Relaxed structures from a DFT study of these cases:
- a Ga dangling bond (backed by two Sb and one O) with added H near the interface of Al2O3 on Ga-terminated GaSb(001)
- a Ga dangling bond (backed by two Sb and one O) near the interface of Al2O3 on Ga-terminated GaSb(001)

They can include metastable forms and reference structures, such as a clean host or a free molecule. Learned potentials proposed many of the starting structures, and made any amorphous part.

A periodic cell (Al62Ga48H3O104Sb40, net moment 1 μB), relaxed in HSE06:
257
Lattice="12.2634 0 0 0 12.2634 0 -0.6517 0.1208 28.6474" pbc="T T T"
Ga 0.974 2.982 0.043
O 9.122 8.466 0.015
Ga 2.746 6.515 0.331
Ga 5.938 2.761 0.352
Ga 0.247 8.496 0.359
Ga 7.315 9.127 0.364
Ga 8.481 6.586 0.479
H 7.132 7.544 1.014
Sb 10.753 1.839 1.388
Sb 4.534 7.881 1.731
Sb 4.218 1.365 1.751
Sb 7.434 4.47 1.807
Sb 1.373 10.549 1.75
Sb 7.958 11.111 1.798
Sb 1.657 4.667 1.922
Sb 10.669 7.353 1.912
Ga 11.952 12.194 3.05
Ga 9.196 3.064 3.21
Ga 5.961 12.122 3.195
Ga 5.808 6.076 3.275
Ga 9.155 9.193 3.278
Ga 2.976 9.163 3.373
Ga 3.064 3.01 3.477
Ga 12.175 5.945 3.491
Sb 7.583 1.459 4.619
Sb 1.275 1.458 4.711
Sb 7.504 7.623 4.721
Sb 10.657 10.691 4.827
Sb 1.472 7.583 4.873
Sb 4.478 10.703 4.885
Sb 4.593 4.504 5.008
Sb 10.583 4.483 4.956
Ga 9.035 6.162 6.32
Ga -0.06 9.157 6.331
Ga 2.847 12.231 6.294
Ga 9.052 12.233 6.279
Ga -0.139 2.936 6.444
Ga 2.98 6.041 6.42
Ga 6.025 9.121 6.38
Ga 6.623 2.459 6.853
Sb 4.349 1.54 7.81
H 7.503 1.49 7.81
Sb 10.614 7.683 7.83
Sb 10.511 1.475 7.943
Sb 1.37 4.58 7.925
Sb 7.538 4.663 7.903
Sb 1.379 10.701 7.903
Sb 7.525 10.74 7.867
Sb 4.437 7.623 7.951
Ga 5.929 12.3 9.348
Ga 2.93 3.059 9.428
Ga -0.17 6.154 9.418
Ga 9.115 9.221 9.359
Ga -0.156 12.232 9.436
Ga 9.027 3.115 9.47
Ga 5.94 6.054 9.471
Ga 2.862 9.147 9.458
Sb 7.631 7.584 10.796
Sb 1.405 1.519 10.928
Sb 4.422 10.73 10.852
Sb 7.439 1.569 10.984
Sb 10.617 4.621 10.974
Sb 10.618 10.698 11.006
Sb 4.464 4.476 11.061
Sb 1.332 7.619 11.065
Ga 6.068 9.159 12.125
Ga 9.075 0.059 12.427
Ga -0.062 3.122 12.445
Ga 2.942 12.245 12.437
Ga 2.89 6.01 12.545
Ga 9.058 6.127 12.493
Ga -0.175 9.188 12.665
Ga 5.944 2.962 12.758
Sb 4.69 7.589 13.666
Sb 7.441 10.692 13.712
Sb 10.64 1.62 13.939
Sb 7.614 4.636 14.137
Sb 1.442 10.807 14.081
Sb 4.278 1.359 14.239
Sb 1.392 4.485 14.195
Sb 10.404 7.69 14.203
Ga 3.416 9.324 15.09
Ga 5.704 11.681 15.407
Ga 0.051 0.354 15.516
Ga 11.838 5.921 15.543
Ga 8.461 9.081 15.494
Ga 9.471 3.351 15.584
Ga 6.272 6.458 15.571
Ga 2.423 2.522 15.854
O 2.385 7.919 16.031
O 4.822 10.119 16.107
O 6.936 8.191 16.244
O 5.976 2.926 16.338
O 10.766 4.589 16.338
O 4.426 5.633 16.317
O -0.349 9.454 16.392
O 6.974 0.089 16.628
O 1.143 1.381 16.582
Al 0.875 8.356 16.849
O 9.039 10.287 16.91
O 8.762 2.339 16.978
H 3.178 3.213 17.004
Al 3.399 6.831 17.028
Al 7.062 1.811 17.104
Al 5.396 4.339 17.109
O 11.323 12.181 17.083
O 0.332 6.71 17.183
Al 10.794 10.507 17.174
O 6.695 5.548 17.315
Al 5.781 8.998 17.4
O 11.261 2.482 17.879
Al 11.487 4.179 17.905
O 4.247 8.187 17.851
Al 7.85 11.249 17.918
O 6.214 10.531 18.261
Al 0.106 1.021 18.354
O 1.58 8.952 18.388
Al 9.73 1.73 18.481
O 0.933 4.298 18.483
O 9.065 6.905 18.52
O 4.582 3.865 18.649
O 2.732 6.222 18.582
Al 7.448 6.427 18.619
O 8.529 0.361 18.745
O 6.426 1.854 18.758
O 1.126 11.752 18.824
O 4.063 0.483 18.905
Al 0.786 6.081 18.867
O 6.546 7.955 18.885
O 11.132 10.149 18.881
O 11.221 5.46 19.082
Al 3.185 8.732 19.137
Al 4.763 2.126 19.177
Al 0.596 10.17 19.201
O 1.52 1.767 19.399
Al 5.146 11.322 19.486
Al 3.681 5.058 19.571
Al 2.464 0.253 19.693
O 8.829 2.709 19.692
O 8.342 10.101 19.663
O 3.578 10.373 19.671
O 10.996 1.068 19.756
Al 10.175 6.646 19.767
Al 1.157 3.362 19.965
Al 7.615 1.305 20.103
O 7.394 5.415 20.124
Al 9.976 9.905 20.143
Al 7.028 9.021 20.166
O 0.763 6.994 20.342
O 2.597 4.184 20.642
O 10.179 8.248 20.591
O 6.101 0.188 20.674
O 4.739 5.952 20.683
O 5.769 10.062 20.776
O 4.186 2.201 20.85
O 3.255 8.27 20.912
O 0.823 9.745 20.855
Al 8.045 3.885 20.956
O -0.066 3.562 21.2
Al 10.298 1.82 21.252
O 6.89 2.594 21.263
O 8.848 0.705 21.45
O 2.649 11.811 21.395
Al 6.452 6.138 21.542
O 10.373 6.077 21.559
Al 3.347 10.12 21.579
O 7.15 7.894 21.656
Al 1.319 7.991 21.66
O 10.512 10.609 21.733
O 9.562 3.463 21.847
Al 5.519 1.827 21.947
Al 3.83 6.869 21.897
Al 10.934 4.499 21.982
Al 3.053 3.121 22.054
Al 6.179 11.283 22.072
O 1.773 1.867 22.224
Al 10.523 7.698 22.207
Al -0.066 10.194 22.302
O 7.302 4.885 22.475
Al 9.209 11.624 22.465
O 7.78 10.529 22.575
O 11.37 1.595 22.71
O 2.293 6.657 22.71
O -0.217 8.4 22.7
Al 1.98 0.282 22.838
O 2.168 9.361 22.839
O 4.642 10.628 22.851
O 5.178 6.566 23.001
O 6.141 0.616 23.121
Al 0.449 2.864 23.059
Al 7.694 8.809 23.123
O 4.497 2.822 23.16
O 1.974 3.966 23.273
O 0.509 11.584 23.288
O 9.291 8.009 23.452
O 11.618 4.301 23.566
O 9.877 12.145 23.97
O 3.28 0.461 24.086
Al 7.8 4.416 24.052
Al 2.078 5.502 24.1
Al 11.6 0.489 24.161
Al 4.239 11.256 24.431
Al 1.943 9.112 24.548
Al 6.936 1.275 24.58
Al 3.992 2.029 24.633
O 8.049 2.718 24.6
O 9.167 5.337 24.61
Al 5.083 5.902 24.621
O 6.915 9.014 24.673
O 0.518 1.812 24.756
Al 9.496 7.005 24.949
O 6.444 4.908 25.143
O 3.574 5.144 25.062
Al 11.352 4.97 25.177
O 3.007 10.31 25.211
O 7.636 12.101 25.202
O 0.817 5.599 25.314
O 2.322 7.581 25.334
O 0.396 9.121 25.416
O 5.447 1.61 25.536
O 11.086 6.777 25.566
Al 9.419 12.01 25.729
O 5.147 7.23 25.77
Al 7.023 10.471 25.807
O 5.368 11.295 25.794
O 11.299 11.818 25.811
O 3.001 2.651 25.895
Al 0.524 7.29 26.044
Al 9.177 2.952 26.103
O 10.729 3.697 26.19
O 8.629 7.831 26.162
Al 1.296 2.325 26.269
Al 6.782 7.801 26.292
Al -0.131 10.445 26.5
O 8.771 10.517 26.46
Al 3.592 7.486 26.598
O 9.2 1.271 26.696
Al 3.183 4.362 26.737
Al 5.178 0.464 26.92
Al 6.562 4.644 26.954
Al 3.029 10.471 26.987
O 7.89 3.483 27.248
O 6.453 9.311 27.151
O 1.422 3.839 27.262
Al 9.306 9.081 27.25
O 1.349 10.945 27.306
O 4.932 3.988 27.437
O 6.987 6.312 27.424
O 3.112 6.029 27.509
O 3.5 8.926 27.521
O 11.015 9.456 27.509
O 3.64 12.074 27.544
O 0.869 1.46 27.796
O 0.682 7.447 27.885
O 6.238 1.288 28.103
Ga 8.109 1.677 28.248
Ga 1.878 12.363 28.638

A periodic cell (Al62Ga48H3O104Sb40, charge -1), relaxed in HSE06:
257
Lattice="12.2634 0 0 0 12.2634 0 -0.6517 0.1208 28.6474" pbc="T T T"
Ga 0.95 2.997 0.031
O 9.082 8.473 0.019
Ga 2.522 12.252 0.002
Ga 2.761 6.541 0.33
Ga 5.933 2.76 0.359
Ga 0.241 8.499 0.361
Ga 7.25 9.116 0.396
Ga 8.488 6.587 0.501
H 7.17 7.515 1.088
Sb 10.737 1.843 1.41
Sb 4.571 7.956 1.658
Sb 1.378 10.546 1.748
Sb 4.228 1.356 1.762
Sb 7.437 4.45 1.811
Sb 7.961 11.111 1.801
Sb 1.627 4.694 1.89
Sb 10.664 7.366 1.924
Ga 11.961 12.196 3.043
Ga 5.805 6.143 3.187
Ga 5.998 12.141 3.236
Ga 9.153 3.023 3.261
Ga 9.148 9.198 3.295
Ga 3.014 3.018 3.426
Ga 3 9.159 3.359
Ga 12.164 5.957 3.498
Sb 1.28 1.448 4.715
Sb 7.513 7.587 4.724
Sb 7.54 1.477 4.753
Sb 10.649 10.725 4.82
Sb 4.509 4.613 4.884
Sb 1.466 7.61 4.866
Sb 4.489 10.697 4.887
Sb 10.583 4.473 4.957
Ga 6.054 3.028 6.322
Ga -0.071 9.188 6.324
Ga 2.858 12.219 6.312
Ga 9.05 12.207 6.335
Ga -0.142 2.925 6.447
Ga 2.946 6.08 6.428
Ga 9.016 6.111 6.359
Ga 6.011 9.07 6.367
Sb 4.383 1.564 7.765
Sb 10.651 7.64 7.82
Sb 7.599 10.593 7.845
Sb 1.399 4.544 7.926
Sb 7.54 4.53 7.906
Sb 1.417 10.662 7.919
H 7.497 1.445 7.965
Sb 10.544 1.442 7.968
Sb 4.451 7.596 7.976
Ga 6.522 0.503 8.876
Ga 2.956 3.02 9.43
Ga 5.993 6.011 9.449
Ga -0.111 6.146 9.411
Ga 9.172 9.142 9.388
Ga -0.109 12.209 9.439
Ga 9.059 3.052 9.511
Ga 2.964 9.193 9.535
Sb 4.596 10.921 10.639
Sb 7.624 7.573 10.819
Sb 1.432 1.496 10.947
Sb 10.637 4.635 10.954
Sb 10.647 10.681 11.01
Sb 7.504 1.583 11.103
Sb 4.484 4.463 11.057
Sb 1.378 7.622 11.06
Ga 6.005 9.218 12.027
Ga -0.053 3.116 12.427
Ga 3.017 12.16 12.357
Ga 2.915 6.003 12.545
Ga 9.068 6.12 12.492
Ga 9.112 12.28 12.475
Ga -0.144 9.173 12.66
Ga 5.927 2.965 12.794
Sb 4.717 7.605 13.636
Sb 7.438 10.648 13.693
Sb 10.672 1.611 13.948
Sb 7.627 4.631 14.143
Sb 1.479 10.804 14.059
Sb 4.26 1.318 14.215
Sb 1.407 4.469 14.189
Sb 10.421 7.683 14.201
Ga 3.433 9.316 15.077
Ga 5.719 11.671 15.386
Ga 0.081 0.338 15.512
Ga 11.854 5.909 15.53
Ga 8.467 9.069 15.487
Ga 9.483 3.34 15.579
Ga 6.285 6.464 15.556
Ga 2.438 2.501 15.843
O 2.395 7.916 16.029
O 4.837 10.11 16.108
O 5.982 2.929 16.341
O 10.773 4.586 16.336
O 4.433 5.633 16.311
O 6.949 8.183 16.259
O -0.342 9.455 16.401
O 6.98 0.089 16.621
O 1.156 1.368 16.598
Al 0.883 8.353 16.841
O 9.042 10.286 16.909
O 8.769 2.333 16.98
H 3.195 3.189 16.996
Al 3.407 6.831 17.023
Al 7.066 1.81 17.098
Al 5.402 4.344 17.105
O 11.331 12.18 17.08
O 0.34 6.708 17.181
Al 10.796 10.509 17.172
O 6.698 5.549 17.319
Al 5.786 8.999 17.395
O 11.267 2.482 17.881
Al 11.492 4.179 17.9
O 4.255 8.184 17.853
Al 7.85 11.256 17.899
Al 0.117 1.02 18.338
O 6.223 10.531 18.264
O 1.586 8.949 18.385
Al 9.736 1.725 18.479
O 0.938 4.297 18.482
O 9.068 6.905 18.531
O 4.588 3.866 18.647
O 2.737 6.22 18.579
Al 7.45 6.428 18.62
O 8.533 0.355 18.745
O 6.428 1.847 18.755
O 1.131 11.748 18.822
O 4.066 0.481 18.905
Al 0.792 6.081 18.86
O 6.547 7.952 18.895
O 11.131 10.151 18.881
O 11.226 5.456 19.081
Al 3.19 8.732 19.132
Al 4.765 2.126 19.171
Al 0.596 10.166 19.193
O 1.523 1.765 19.401
Al 5.151 11.321 19.484
Al 3.685 5.056 19.568
Al 2.466 0.251 19.69
O 8.831 2.704 19.691
O 8.345 10.096 19.68
O 3.581 10.374 19.669
O 10.999 1.066 19.755
Al 10.185 6.647 19.77
Al 1.158 3.36 19.963
Al 7.617 1.302 20.099
O 7.396 5.414 20.128
Al 9.979 9.903 20.145
Al 7.03 9.02 20.172
O 0.763 6.993 20.336
O 2.598 4.185 20.64
O 10.19 8.247 20.595
O 6.102 0.187 20.675
O 4.741 5.949 20.683
O 4.188 2.203 20.846
O 0.819 9.741 20.848
O 5.769 10.062 20.779
O 3.258 8.27 20.909
Al 8.046 3.883 20.955
Al 10.298 1.817 21.247
O -0.063 3.563 21.2
O 6.891 2.592 21.259
O 8.848 0.703 21.448
O 2.646 11.81 21.393
Al 6.454 6.136 21.545
O 10.376 6.077 21.564
Al 3.348 10.12 21.576
O 7.149 7.893 21.665
Al 1.319 7.99 21.654
O 10.512 10.608 21.737
O 9.563 3.461 21.844
Al 5.519 1.828 21.943
Al 3.83 6.867 21.893
Al 10.934 4.497 21.981
Al 3.052 3.124 22.052
Al 6.178 11.283 22.072
O 1.773 1.87 22.223
Al 10.522 7.699 22.214
Al -0.063 10.193 22.299
O 7.3 4.881 22.48
Al 9.207 11.622 22.464
O 7.778 10.531 22.578
O 11.37 1.594 22.708
O 2.291 6.654 22.699
O -0.215 8.399 22.701
Al 1.977 0.284 22.835
O 2.163 9.36 22.831
O 4.639 10.63 22.849
O 5.176 6.562 23.001
O 6.14 0.619 23.12
Al 0.448 2.864 23.061
Al 7.69 8.812 23.131
O 4.498 2.829 23.156
O 1.972 3.971 23.272
O 0.506 11.585 23.286
O 9.29 8.014 23.457
O 11.612 4.296 23.568
O 9.868 12.15 23.97
O 3.281 0.471 24.076
Al 7.798 4.417 24.06
Al 2.076 5.511 24.1
Al 11.593 0.488 24.161
Al 4.233 11.264 24.425
Al 1.932 9.116 24.541
Al 6.933 1.275 24.582
Al 3.992 2.037 24.629
O 8.048 2.717 24.601
O 9.166 5.342 24.608
Al 5.084 5.9 24.622
O 6.909 9.019 24.679
O 0.516 1.809 24.756
Al 9.488 7.011 24.957
O 3.573 5.144 25.058
O 6.444 4.91 25.151
Al 11.342 4.971 25.177
O 2.982 10.333 25.19
O 7.626 12.1 25.204
O 0.808 5.602 25.306
O 2.314 7.576 25.305
O 0.389 9.122 25.416
O 5.444 1.614 25.532
O 11.078 6.779 25.569
Al 9.408 12.008 25.73
O 5.144 7.23 25.766
Al 7.009 10.469 25.818
O 5.357 11.298 25.791
O 11.288 11.815 25.807
O 2.999 2.651 25.892
Al 0.516 7.293 26.043
Al 9.168 2.948 26.113
O 10.72 3.698 26.19
O 8.618 7.832 26.171
Al 1.295 2.323 26.271
Al 6.772 7.801 26.315
Al -0.145 10.443 26.503
O 8.758 10.518 26.465
Al 3.58 7.487 26.576
O 9.194 1.267 26.7
Al 3.178 4.364 26.737
Al 5.169 0.469 26.919
Al 6.556 4.647 26.969
Al 3.006 10.49 26.968
O 7.883 3.484 27.248
O 1.416 3.843 27.249
O 6.43 9.313 27.163
Al 9.284 9.085 27.269
O 1.331 10.96 27.298
O 4.923 3.99 27.438
O 6.973 6.315 27.442
O 3.103 6.036 27.494
O 3.469 8.937 27.469
O 10.998 9.457 27.51
O 3.625 12.086 27.53
O 0.861 1.469 27.799
O 0.679 7.458 27.876
O 6.232 1.285 28.099
Ga 8.104 1.666 28.264

A periodic cell (Al62Ga48H3O104Sb40, net moment 1 μB), relaxed in HSE06:
257
Lattice="12.2634 0 0 0 12.2634 0 -0.6517 0.1208 28.6474" pbc="T T T"
Ga 0.941 3.01 0.011
O 9.087 8.482 0.019
Ga 2.766 6.555 0.319
Ga 5.935 2.769 0.351
Ga 0.245 8.504 0.354
Ga 7.253 9.129 0.385
Ga 8.489 6.601 0.491
H 7.175 7.531 1.093
Sb 10.721 1.839 1.387
Sb 4.573 7.994 1.628
Sb 4.226 1.36 1.746
Sb 1.359 10.557 1.75
Sb 7.441 4.465 1.801
Sb 7.971 11.12 1.796
Sb 1.623 4.706 1.872
Sb 10.664 7.38 1.919
Ga 11.918 12.206 3.01
Ga 5.813 6.188 3.149
Ga 9.17 3.043 3.232
Ga 5.993 12.147 3.206
Ga 3 9.175 3.34
Ga 9.141 9.202 3.284
Ga 3.004 3.02 3.399
Ga 12.171 5.972 3.484
Sb 1.241 1.457 4.664
Sb 7.552 1.484 4.718
Sb 7.511 7.608 4.729
Sb 4.503 4.649 4.824
Sb 10.628 10.733 4.825
Sb 10.588 4.486 4.941
Sb 1.473 7.625 4.854
Sb 4.501 10.706 4.874
Ga 6.105 3.109 6.216
Ga 2.806 12.209 6.219
Ga 9.024 6.12 6.34
Ga -0.074 9.194 6.308
Ga 9.055 12.244 6.327
Ga -0.13 2.944 6.42
Ga 2.95 6.086 6.407
Ga 6.037 9.113 6.377
Sb 4.13 1.857 7.455
Sb 10.654 7.646 7.805
Sb 7.548 4.533 7.897
Sb 1.386 4.572 7.912
Sb 4.484 7.588 7.947
Sb 7.632 10.636 7.886
Sb 1.412 10.686 7.895
Sb 10.567 1.453 7.954
H 5.391 0.807 8.51
Ga 2.933 3.081 9.435
Ga 6.001 6.005 9.45
Ga -0.132 6.149 9.394
Ga 2.91 9.121 9.44
Ga 9.208 9.152 9.374
Ga -0.113 12.202 9.444
Ga 9.068 3.039 9.483
Ga 6.239 12.115 9.55
Sb 7.667 7.555 10.792
Sb 1.443 1.501 10.923
Sb 10.633 4.616 10.944
Sb 4.456 10.705 10.864
Sb 10.672 10.667 11.022
Sb 7.564 1.541 11.105
Sb 4.515 4.452 11.058
Sb 1.375 7.599 11.059
Ga 6.099 9.124 12.128
Ga -0.042 3.112 12.42
Ga 2.986 12.243 12.441
Ga 2.93 5.987 12.539
Ga 9.086 6.106 12.494
Ga 9.177 12.279 12.506
Ga -0.122 9.162 12.67
Ga 5.976 2.949 12.785
Sb 4.726 7.559 13.674
Sb 7.475 10.663 13.716
Sb 10.715 1.61 13.97
Sb 7.65 4.622 14.147
Sb 1.489 10.792 14.079
Sb 1.411 4.472 14.177
Sb 10.436 7.675 14.201
Sb 4.312 1.348 14.253
Ga 3.451 9.303 15.086
Ga 5.738 11.662 15.409
Ga 0.115 0.337 15.532
Ga 11.866 5.908 15.54
Ga 8.487 9.06 15.503
Ga 9.505 3.334 15.589
Ga 6.303 6.442 15.582
Ga 2.448 2.525 15.853
O 2.41 7.91 16.031
O 4.854 10.101 16.103
O 5.996 2.917 16.337
O 10.793 4.579 16.338
O 4.45 5.625 16.326
O 6.962 8.174 16.254
O -0.326 9.446 16.387
O 7 0.078 16.63
O 1.19 1.375 16.601
Al 0.898 8.349 16.846
O 9.062 10.278 16.911
O 8.783 2.33 16.98
H 3.202 3.245 16.984
Al 3.42 6.824 17.032
Al 7.083 1.8 17.104
Al 5.415 4.328 17.115
O 11.358 12.171 17.081
O 0.355 6.702 17.178
Al 10.818 10.501 17.169
O 6.718 5.533 17.323
Al 5.805 8.987 17.405
O 11.279 2.473 17.878
Al 11.505 4.171 17.909
O 4.267 8.181 17.855
Al 7.873 11.235 17.928
O 6.231 10.525 18.26
Al 0.124 1.016 18.363
O 1.6 8.951 18.383
Al 9.746 1.726 18.486
O 0.949 4.29 18.487
O 9.085 6.901 18.522
O 2.747 6.213 18.582
Al 7.469 6.421 18.623
O 8.546 0.358 18.746
O 4.598 3.855 18.653
O 6.443 1.849 18.756
O 1.143 11.749 18.826
O 4.079 0.48 18.905
Al 0.802 6.075 18.865
O 6.567 7.949 18.889
O 11.148 10.142 18.877
O 11.237 5.455 19.079
Al 3.203 8.734 19.136
Al 4.781 2.118 19.185
Al 0.612 10.166 19.197
O 1.533 1.764 19.406
Al 5.163 11.318 19.485
Al 3.696 5.051 19.571
Al 2.48 0.251 19.695
O 8.845 2.706 19.694
O 8.359 10.1 19.654
O 3.591 10.375 19.673
O 11.01 1.065 19.759
Al 10.197 6.646 19.77
Al 1.169 3.358 19.973
Al 7.628 1.303 20.104
O 7.409 5.414 20.128
Al 9.992 9.904 20.141
Al 7.046 9.018 20.17
O 0.768 6.998 20.332
O 2.609 4.185 20.645
O 10.185 8.248 20.596
O 6.116 0.186 20.669
O 4.753 5.951 20.679
O 5.787 10.061 20.774
O 4.194 2.196 20.853
O 3.266 8.271 20.909
O 0.831 9.741 20.85
Al 8.056 3.885 20.959
O -0.058 3.564 21.202
Al 10.307 1.821 21.253
O 6.898 2.595 21.258
O 8.858 0.705 21.449
O 2.651 11.811 21.396
Al 6.463 6.139 21.543
O 10.387 6.078 21.561
Al 3.349 10.122 21.578
O 7.163 7.895 21.66
Al 1.325 7.989 21.655
O 10.522 10.611 21.73
O 9.57 3.463 21.849
Al 3.839 6.868 21.89
Al 5.527 1.836 21.951
Al 10.942 4.499 21.986
Al 3.06 3.125 22.058
Al 6.188 11.284 22.069
O 1.779 1.874 22.222
Al 10.526 7.699 22.214
Al -0.055 10.194 22.299
O 7.31 4.885 22.478
Al 9.218 11.623 22.463
O 7.79 10.53 22.571
O 11.377 1.596 22.711
O 2.299 6.653 22.694
O -0.21 8.4 22.699
Al 1.983 0.288 22.836
O 2.168 9.36 22.831
O 4.647 10.633 22.843
O 5.186 6.567 22.996
O 6.147 0.62 23.118
Al 0.455 2.866 23.064
Al 7.699 8.813 23.13
O 4.509 2.838 23.159
O 1.979 3.97 23.276
O 0.514 11.586 23.288
O 9.295 8.01 23.459
O 11.62 4.297 23.572
O 9.879 12.147 23.969
O 3.291 0.478 24.073
Al 7.804 4.421 24.058
Al 2.082 5.514 24.097
Al 11.602 0.489 24.162
Al 4.241 11.27 24.419
Al 1.937 9.124 24.54
Al 6.942 1.28 24.578
Al 4 2.043 24.629
O 8.056 2.723 24.596
O 9.172 5.339 24.619
Al 5.09 5.905 24.616
O 6.917 9.025 24.677
O 0.526 1.81 24.755
Al 9.494 7.01 24.961
O 6.45 4.917 25.147
O 3.579 5.151 25.055
Al 11.355 4.975 25.181
O 2.987 10.343 25.186
O 7.634 12.104 25.199
O 0.817 5.609 25.306
O 2.319 7.583 25.302
O 0.394 9.129 25.416
O 5.454 1.621 25.53
O 11.085 6.782 25.572
Al 9.414 12.015 25.728
O 5.15 7.237 25.759
Al 7.016 10.477 25.814
O 5.362 11.304 25.788
O 11.294 11.824 25.812
O 3.009 2.656 25.895
Al 0.522 7.299 26.038
Al 9.181 2.961 26.102
O 10.737 3.703 26.201
O 8.624 7.837 26.171
Al 1.304 2.328 26.266
Al 6.777 7.811 26.305
Al -0.141 10.45 26.501
O 8.762 10.527 26.468
Al 3.587 7.493 26.568
O 9.197 1.28 26.691
Al 3.183 4.372 26.732
Al 5.17 0.475 26.912
Al 6.561 4.658 26.961
Al 3.014 10.497 26.962
O 7.889 3.494 27.239
O 1.421 3.85 27.244
O 6.435 9.321 27.158
Al 9.289 9.092 27.265
O 1.337 10.963 27.301
O 4.929 3.999 27.437
O 6.974 6.326 27.439
O 3.11 6.044 27.491
O 3.475 8.943 27.464
O 11.003 9.464 27.51
O 3.627 12.093 27.528
O 0.86 1.478 27.796
O 0.682 7.466 27.875
O 6.229 1.294 28.097
Ga 8.097 1.693 28.238
Ga 1.862 12.374 28.638
